Relaxed structures from a DFT study of NH2 adsorbed on fluorinated bixbyite Y2O3(111), with 3.1 bridging F per nm²

They can include metastable forms and reference structures, such as a clean host or a free molecule. Learned potentials proposed many of the starting structures, and made any amorphous part.

A slab (F12H2NO66Y48, net moment 1 μB), relaxed in r2SCAN+rVV10 with the first 43 atoms held:
129
Lattice="14.9658 0 0 -7.4829 12.9608 0 0 0 26" pbc="T T F"
F 4.047 0.017 5.001
F 12.923 3.493 5
F 5.474 9.456 5.006
F 0.049 6.609 5.212
F -1.782 9.61 5.212
F 1.732 9.696 5.212
O 3.622 6.319 5.573
O -3.82 6.661 5.574
O 0.197 12.935 5.573
O 10.936 0.109 5.799
O 9.258 3.16 5.781
O 2.113 3.43 5.799
O 5.593 3.358 5.781
O 7.597 6.435 5.781
O 9.4 9.412 5.8
Y -1.974 5.538 6.064
Y 3.67 8.479 6.064
Y -1.698 11.896 6.064
Y 3.773 2.04 6.223
Y 7.346 2.067 6.154
Y 11.31 2.242 6.223
Y 9.499 5.325 6.154
Y 5.602 5.561 6.154
Y 7.366 8.671 6.223
Y 0 8.637 6.348
Y 1.764 5.469 6.401
Y -3.626 8.694 6.401
Y 1.86 11.75 6.401
Y 0.272 2.369 6.498
Y -5.563 11.536 6.499
Y 5.291 12.004 6.497
O 1.866 0.789 6.745
O 13.347 1.215 6.743
O 7.237 10.947 6.746
O 5.519 0.789 7.097
O 11.52 4.381 7.097
O -0.263 4.499 7.071
O 5.409 7.783 7.095
O 3.713 10.479 7.072
O -3.451 10.934 7.072
O -1.658 7.551 7.281
O 1.77 7.746 7.28
O -0.112 10.617 7.281
O 7.578 2.32 8.3
O 5.686 5.231 8.304
O 9.165 5.408 8.299
O 11.034 1.948 8.458
O 3.65 2.426 8.468
O 7.758 8.581 8.46
O 2.039 5.151 8.621
O -4.037 8.613 8.618
O 1.999 12.154 8.614
O 0.25 2.138 8.719
O -5.748 11.668 8.72
O 5.503 12.101 8.714
Y 2.116 0.933 9.101
Y 13.094 1.364 9.091
Y 7.234 10.656 9.095
Y 5.633 1.34 9.186
Y 10.989 4.209 9.187
Y 5.821 7.409 9.187
Y 0.005 4.319 9.303
Y 7.481 4.323 9.341
Y -3.738 10.784 9.293
Y 3.736 10.806 9.295
Y 9.144 1.229 9.458
Y 3.963 4.424 9.484
Y 1.869 7.288 9.508
Y 9.332 7.306 9.46
Y -2.104 7.686 9.518
Y 0.239 10.946 9.506
O -0.232 6.48 9.89
O 1.98 9.521 9.87
O -1.74 9.914 9.881
O 4.033 0.005 9.987
O 12.935 3.48 9.985
O 5.479 9.46 9.993
O 7.205 0.064 10.173
O 11.31 6.211 10.176
O 3.927 6.684 10.178
O 5.791 3.231 10.378
O 9.272 3.403 10.373
O 7.378 6.331 10.377
O 13.178 0.867 11.313
O 1.662 1.09 11.345
O 7.612 10.976 11.326
O 9.552 0.853 11.549
O 0.265 4.117 11.52
O -4.033 10.648 11.518
O 3.767 11.131 11.513
O 3.45 4.257 11.598
O 9.448 7.848 11.55
O 1.629 7.483 11.807
O -1.837 7.822 11.849
O 0.219 10.655 11.833
Y -0.204 6.237 12.137
Y 2.181 9.64 12.106
Y -1.934 10.028 12.11
Y -1.767 3.162 12.194
Y 5.622 9.857 12.2
Y -3.864 12.873 12.18
Y 7.475 12.959 12.245
Y 3.63 6.426 12.398
Y -3.747 6.599 12.405
Y 0.108 12.918 12.4
Y 11.307 0.153 12.544
Y 9.364 3.071 12.524
Y 5.474 3.342 12.521
Y 7.632 6.578 12.527
Y 9.177 9.713 12.55
Y 1.936 3.089 12.606
O -2.084 5.204 12.813
O 4.015 8.559 12.821
O -1.93 12.157 12.816
O 7.365 2.198 12.897
O 9.388 5.282 12.892
O 5.699 5.504 12.907
O 3.861 1.936 13.057
O 11.353 2.31 13.058
O 7.284 8.682 13.063
F -0.122 1.999 13.375
F 5.75 11.895 13.398
F -5.695 11.994 13.409
F 1.812 5.332 13.492
F -3.968 8.677 13.584
F 2.015 12.041 13.57
N 2.438 2.658 14.944
H 2.459 1.713 15.324
H 3.13 3.181 15.48

A slab (F12H2NO66Y48, net moment 1 μB), relaxed in r2SCAN+rVV10 with the first 43 atoms held:
129
Lattice="14.9658 0 0 -7.4829 12.9608 0 0 0 26" pbc="T T F"
F 4.047 0.017 5.001
F 12.923 3.493 5
F 5.474 9.456 5.006
F 0.049 6.609 5.212
F -1.782 9.61 5.212
F 1.732 9.696 5.212
O 3.622 6.319 5.573
O -3.82 6.661 5.574
O 0.197 12.935 5.573
O 10.936 0.109 5.799
O 9.258 3.16 5.781
O 2.113 3.43 5.799
O 5.593 3.358 5.781
O 7.597 6.435 5.781
O 9.4 9.412 5.8
Y -1.974 5.538 6.064
Y 3.67 8.479 6.064
Y -1.698 11.896 6.064
Y 3.773 2.04 6.223
Y 7.346 2.067 6.154
Y 11.31 2.242 6.223
Y 9.499 5.325 6.154
Y 5.602 5.561 6.154
Y 7.366 8.671 6.223
Y 0 8.637 6.348
Y 1.764 5.469 6.401
Y -3.626 8.694 6.401
Y 1.86 11.75 6.401
Y 0.272 2.369 6.498
Y -5.563 11.536 6.499
Y 5.291 12.004 6.497
O 1.866 0.789 6.745
O 13.347 1.215 6.743
O 7.237 10.947 6.746
O 5.519 0.789 7.097
O 11.52 4.381 7.097
O -0.263 4.499 7.071
O 5.409 7.783 7.095
O 3.713 10.479 7.072
O -3.451 10.934 7.072
O -1.658 7.551 7.281
O 1.77 7.746 7.28
O -0.112 10.617 7.281
O 7.578 2.32 8.3
O 5.701 5.233 8.302
O 9.168 5.407 8.304
O 11.039 1.946 8.457
O 3.652 2.425 8.462
O 7.761 8.583 8.464
O 2.038 5.149 8.617
O -4.041 8.616 8.621
O 1.997 12.146 8.612
O 0.249 2.142 8.717
O -5.748 11.67 8.716
O 5.496 12.104 8.715
Y 2.119 0.932 9.097
Y 13.097 1.364 9.095
Y 7.232 10.66 9.091
Y 5.635 1.338 9.188
Y 10.989 4.21 9.186
Y 5.834 7.407 9.195
Y 0.002 4.321 9.297
Y -3.743 10.79 9.298
Y 3.732 10.799 9.291
Y 9.144 1.224 9.444
Y 7.483 4.33 9.363
Y 3.974 4.425 9.46
Y 1.876 7.277 9.508
Y 9.321 7.302 9.478
Y -2.112 7.697 9.506
Y 0.239 10.941 9.505
O -0.238 6.487 9.884
O 1.976 9.505 9.877
O -1.742 9.921 9.881
O 4.03 0.011 9.995
O 12.936 3.481 9.995
O 5.474 9.467 9.979
O 7.208 0.056 10.171
O 11.317 6.214 10.172
O 3.931 6.684 10.174
O 5.789 3.224 10.38
O 9.279 3.385 10.364
O 7.387 6.332 10.395
O 13.191 0.879 11.326
O 1.652 1.101 11.329
O 7.611 11.003 11.312
O 9.559 0.847 11.54
O 0.272 4.132 11.515
O -4.032 10.649 11.524
O 3.747 11.13 11.509
O 3.445 4.258 11.553
O 9.461 7.848 11.57
O 1.629 7.444 11.836
O -1.846 7.83 11.846
O 0.22 10.646 11.839
Y -0.229 6.25 12.115
Y 2.179 9.618 12.106
Y -1.939 10.041 12.109
Y -1.759 3.162 12.201
Y 5.61 9.869 12.181
Y -3.864 12.901 12.201
Y 0.001 0.004 12.253
Y 3.65 6.407 12.402
Y -3.74 6.607 12.391
Y 0.11 12.907 12.4
Y 11.314 0.143 12.546
Y 9.368 3.009 12.499
Y 1.961 3.09 12.548
Y 5.457 3.319 12.529
Y 9.169 9.721 12.544
Y 7.622 6.598 12.616
O -2.08 5.205 12.823
O 9.44 5.218 12.804
O 4.015 8.55 12.805
O -1.929 12.166 12.814
O 7.36 2.178 12.893
O 5.693 5.486 12.908
O 7.259 8.721 13.006
O 3.806 1.966 13.061
O 11.365 2.294 13.067
F -0.055 2.036 13.401
F 5.745 11.902 13.394
F -5.697 11.993 13.399
F 1.923 5.196 13.567
F -3.985 8.667 13.626
F 2.014 12.064 13.582
N 8.856 6.588 14.764
H 9.656 7.195 14.964
H 9.009 5.743 15.312

A slab (F12H2NO66Y48, net moment 1 μB), relaxed in r2SCAN+rVV10 with the first 43 atoms held:
129
Lattice="14.9658 0 0 -7.4829 12.9608 0 0 0 26" pbc="T T F"
F 4.047 0.017 5.001
F 12.923 3.493 5
F 5.474 9.456 5.006
F 0.049 6.609 5.212
F -1.782 9.61 5.212
F 1.732 9.696 5.212
O 3.622 6.319 5.573
O -3.82 6.661 5.574
O 0.197 12.935 5.573
O 10.936 0.109 5.799
O 9.258 3.16 5.781
O 2.113 3.43 5.799
O 5.593 3.358 5.781
O 7.597 6.435 5.781
O 9.4 9.412 5.8
Y -1.974 5.538 6.064
Y 3.67 8.479 6.064
Y -1.698 11.896 6.064
Y 3.773 2.04 6.223
Y 7.346 2.067 6.154
Y 11.31 2.242 6.223
Y 9.499 5.325 6.154
Y 5.602 5.561 6.154
Y 7.366 8.671 6.223
Y 0 8.637 6.348
Y 1.764 5.469 6.401
Y -3.626 8.694 6.401
Y 1.86 11.75 6.401
Y 0.272 2.369 6.498
Y -5.563 11.536 6.499
Y 5.291 12.004 6.497
O 1.866 0.789 6.745
O 13.347 1.215 6.743
O 7.237 10.947 6.746
O 5.519 0.789 7.097
O 11.52 4.381 7.097
O -0.263 4.499 7.071
O 5.409 7.783 7.095
O 3.713 10.479 7.072
O -3.451 10.934 7.072
O -1.658 7.551 7.281
O 1.77 7.746 7.28
O -0.112 10.617 7.281
O 7.58 2.32 8.298
O 5.696 5.234 8.299
O 9.162 5.405 8.296
O 11.041 1.947 8.458
O 3.65 2.422 8.46
O 7.751 8.585 8.46
O 2.035 5.148 8.615
O -4.043 8.622 8.618
O 2.002 12.147 8.614
O 0.249 2.14 8.719
O -5.746 11.665 8.723
O 5.497 12.101 8.719
Y 2.117 0.927 9.099
Y 13.097 1.363 9.098
Y 7.234 10.658 9.099
Y 5.632 1.337 9.186
Y 10.99 4.213 9.187
Y 5.817 7.412 9.188
Y 0.002 4.317 9.299
Y 7.481 4.32 9.346
Y -3.727 10.789 9.317
Y 3.734 10.804 9.3
Y 9.15 1.231 9.447
Y 3.971 4.421 9.453
Y 1.868 7.27 9.504
Y 9.324 7.307 9.453
Y -2.124 7.705 9.511
Y 0.234 10.944 9.496
O -0.246 6.487 9.873
O 1.976 9.498 9.877
O -1.727 9.92 9.894
O 4.03 0.011 9.996
O 12.939 3.48 9.995
O 5.473 9.465 9.998
O 7.214 0.064 10.161
O 11.295 6.212 10.165
O 3.922 6.684 10.172
O 5.788 3.224 10.373
O 9.277 3.404 10.371
O 7.373 6.332 10.372
O 13.184 0.877 11.332
O 1.646 1.093 11.329
O 7.601 10.983 11.332
O 9.564 0.863 11.537
O 0.271 4.146 11.527
O 3.441 4.249 11.54
O 9.431 7.851 11.54
O -4.026 10.647 11.545
O 3.743 11.123 11.533
O 1.615 7.427 11.849
O -1.882 7.814 11.811
O 0.261 10.687 11.825
Y -0.275 6.265 12.094
Y 2.188 9.59 12.097
Y -1.759 3.161 12.203
Y 5.619 9.857 12.205
Y -1.913 10.023 12.184
Y -3.861 12.892 12.203
Y 7.48 12.959 12.259
Y 7.594 0.003 12.388
Y 3.645 6.387 12.405
Y -3.775 6.604 12.398
Y 9.37 3.081 12.522
Y 5.452 3.319 12.522
Y 7.618 6.578 12.522
Y 11.3 0.159 12.555
Y 1.963 3.086 12.552
Y 9.178 9.713 12.554
O -2.107 5.202 12.809
O 4.016 8.536 12.813
O -1.912 12.193 12.798
O 7.367 2.214 12.883
O 9.374 5.284 12.887
O 5.693 5.486 12.886
O 3.806 1.964 13.059
O 11.358 2.315 13.063
O 7.274 8.681 13.062
F -0.056 2.031 13.401
F 5.741 11.897 13.402
F -5.703 11.992 13.404
F 2.009 5.158 13.614
F -4.01 8.64 13.597
F 1.971 12.14 13.633
N -0.34 9.646 14.108
H 0.25 8.86 14.398
H 0.076 10.472 14.544

A slab (F12H2NO66Y48, net moment 1 μB), relaxed in r2SCAN+rVV10 with the first 43 atoms held:
129
Lattice="14.9658 0 0 -7.4829 12.9608 0 0 0 26" pbc="T T F"
F 4.047 0.017 5.001
F 12.923 3.493 5
F 5.474 9.456 5.006
F 0.049 6.609 5.212
F -1.782 9.61 5.212
F 1.732 9.696 5.212
O 3.622 6.319 5.573
O -3.82 6.661 5.574
O 0.197 12.935 5.573
O 10.936 0.109 5.799
O 9.258 3.16 5.781
O 2.113 3.43 5.799
O 5.593 3.358 5.781
O 7.597 6.435 5.781
O 9.4 9.412 5.8
Y -1.974 5.538 6.064
Y 3.67 8.479 6.064
Y -1.698 11.896 6.064
Y 3.773 2.04 6.223
Y 7.346 2.067 6.154
Y 11.31 2.242 6.223
Y 9.499 5.325 6.154
Y 5.602 5.561 6.154
Y 7.366 8.671 6.223
Y 0 8.637 6.348
Y 1.764 5.469 6.401
Y -3.626 8.694 6.401
Y 1.86 11.75 6.401
Y 0.272 2.369 6.498
Y -5.563 11.536 6.499
Y 5.291 12.004 6.497
O 1.866 0.789 6.745
O 13.347 1.215 6.743
O 7.237 10.947 6.746
O 5.519 0.789 7.097
O 11.52 4.381 7.097
O -0.263 4.499 7.071
O 5.409 7.783 7.095
O 3.713 10.479 7.072
O -3.451 10.934 7.072
O -1.658 7.551 7.281
O 1.77 7.746 7.28
O -0.112 10.617 7.281
O 7.584 2.319 8.3
O 5.705 5.236 8.302
O 9.168 5.416 8.305
O 11.037 1.942 8.459
O 3.654 2.43 8.459
O 7.765 8.58 8.468
O 2.042 5.15 8.615
O -4.041 8.617 8.621
O 1.997 12.142 8.619
O 0.249 2.14 8.714
O -5.751 11.673 8.715
O 5.498 12.099 8.717
Y 2.119 0.934 9.092
Y 13.095 1.361 9.09
Y 7.236 10.657 9.094
Y 5.636 1.34 9.187
Y 10.992 4.217 9.192
Y 5.832 7.413 9.185
Y 0.005 4.319 9.293
Y 7.487 4.322 9.346
Y -3.734 10.798 9.29
Y 3.732 10.799 9.297
Y 9.146 1.218 9.451
Y 3.975 4.427 9.459
Y 1.876 7.279 9.507
Y 9.349 7.303 9.491
Y -2.114 7.685 9.518
Y 0.226 10.93 9.518
O -0.23 6.483 9.881
O 1.977 9.507 9.884
O -1.754 9.911 9.895
O 4.032 0.025 9.985
O 12.94 3.474 9.986
O 5.481 9.461 9.995
O 7.206 0.051 10.172
O 11.311 6.21 10.177
O 3.936 6.687 10.172
O 5.795 3.23 10.378
O 9.276 3.395 10.373
O 7.389 6.338 10.388
O 13.184 0.872 11.326
O 1.647 1.098 11.326
O 7.609 10.983 11.328
O 9.555 0.845 11.547
O 0.279 4.119 11.505
O -4.066 10.689 11.484
O 3.759 11.123 11.52
O 3.447 4.259 11.553
O 9.473 7.837 11.607
O 1.638 7.443 11.834
O -1.828 7.811 11.848
O 0.207 10.633 11.852
Y -0.22 6.24 12.114
Y 2.174 9.62 12.113
Y -1.994 10.025 12.139
Y -1.756 3.153 12.188
Y 5.619 9.857 12.2
Y -3.869 12.909 12.189
Y 14.964 0 12.252
Y 3.646 6.408 12.398
Y 0.099 12.891 12.4
Y 11.309 0.144 12.549
Y 9.351 3.019 12.509
Y 1.96 3.088 12.545
Y 5.458 3.318 12.527
Y -3.711 6.633 12.482
Y 7.616 6.587 12.531
Y 9.185 9.742 12.542
O -2.063 5.184 12.797
O 4.021 8.547 12.816
O -1.944 12.161 12.81
O 7.351 2.168 12.891
O 9.343 5.231 12.885
O 5.699 5.492 12.9
O 3.806 1.971 13.059
O 11.356 2.306 13.075
O 7.288 8.691 13.067
F -0.056 2.027 13.399
F 5.749 11.897 13.4
F -5.701 12.001 13.402
F -3.814 8.9 13.503
F 1.911 5.196 13.561
F 2.016 12.05 13.581
N 10.711 6.042 14.794
H 10.994 5.082 14.997
H 9.944 6.252 15.431
